Relaxed surfaces of WO8Bi4Te (P-42m)

Miller indices refer to the conventional cell with roughly a = 4.0 Å, c = 14.6 Å. A slab's termination, or an adsorbate's site, needn't be the most stable one. Unless it was free, the lattice is the bulk crystal's, which may come from another functional.

A (102) slab (12 Bi, 24 O, 3 Te and 3 W atoms), relaxed in r2SCAN with the first 17 atoms held:
42
Lattice="4.0978 0 0 0 16.6277 0 0 0 25.1963" pbc="T T F"
O 0.986 13.057 10.552
O 2.049 6.998 10.695
Te 2.049 3.264 10.935
O 2.049 16.159 11.176
O 0.986 10.1 11.319
Bi 0 0.564 11.761
O 3.112 12.009 12.401
Bi 2.049 14.145 12.389
O 0 5.988 12.478
W 0 10.568 12.718
Bi 2.049 6.992 13.047
O 3.112 9.128 13.036
O 0 15.149 12.958
Bi 0 3.945 13.676
O 0.986 11.037 14.117
O 2.049 4.978 14.261
Te 2.049 1.245 14.501
Te 2.078 5.173 7.453
O 2.022 1.343 7.826
O 1.099 11.976 7.872
Bi 3.51 2.705 8.332
O 3.306 14.004 8.571
Bi 2.026 16.082 8.877
O 3.996 8.096 9.141
W 0.032 12.51 9.119
Bi 2.019 9.06 9.434
O 4.01 0.26 9.615
O 3.144 11.062 9.585
Bi 4.022 6.074 9.855
O 2.01 14.069 14.715
O 0.254 7.32 15.037
Bi 4.065 14.858 15.238
O 4.047 4.265 16.008
Bi 1.566 11.649 16.095
O 4.061 12.959 16.249
Bi 1.926 5.237 16.504
W 4.035 8.24 16.538
O 2.251 8.335 16.471
Bi 3.826 2.258 16.822
O 0.241 10.071 16.783
O 1.989 3.273 17.411
O 0.202 7.067 17.824
